Relaxed crystal structures

TiSCl (Pmmn), relaxed in r2SCAN+rVV10:
{"group": "Pmmn", "origin": 2, "cell": {"a": 3.44, "b": 4.863, "c": 7.122}, "sites": [["Ti", "2a", 0.25, 0.25, 0.112], ["S", "2b", 0.25, 0.75, 0.1292], ["Cl", "2b", 0.25, 0.75, 0.645]]}

CrSBr (Pmmn), relaxed in r2SCAN+rVV10:
{"group": "Pmmn", "origin": 2, "cell": {"a": 3.527, "b": 4.744, "c": 7.961}, "sites": [["Cr", "2a", 0.25, 0.25, 0.1268], ["S", "2b", 0.25, 0.75, 0.0757], ["Br", "2b", 0.25, 0.75, 0.6498]]}

TiSeI (P21/m), relaxed in r2SCAN+rVV10:
{"group": "P2_1/m", "cell": {"a": 5.202, "b": 3.752, "c": 8.317, "beta": 90.7}, "sites": [["Ti", "2e", 0.2118, 0.25, 0.0975], ["Se", "2e", 0.7331, 0.25, 0.1111], ["I", "2e", 0.7538, 0.25, 0.6507]]}

TiSeCl (P21/m), relaxed in HSE06+D3:
{"group": "P2_1/m", "cell": {"a": 5.196, "b": 3.538, "c": 7.072, "beta": 90.02}, "sites": [["Ti", "2e", 0.2424, 0.25, 0.1338], ["Se", "2e", 0.7467, 0.25, 0.1299], ["Cl", "2e", 0.7488, 0.25, 0.632]]}

ZrSeCl (Pmmn), relaxed in r2SCAN+rVV10:
{"group": "Pmmn", "origin": 2, "cell": {"a": 3.687, "b": 5.275, "c": 7.399}, "sites": [["Zr", "2a", 0.25, 0.25, 0.1122], ["Se", "2b", 0.25, 0.75, 0.1564], ["Cl", "2b", 0.25, 0.75, 0.6424]]}
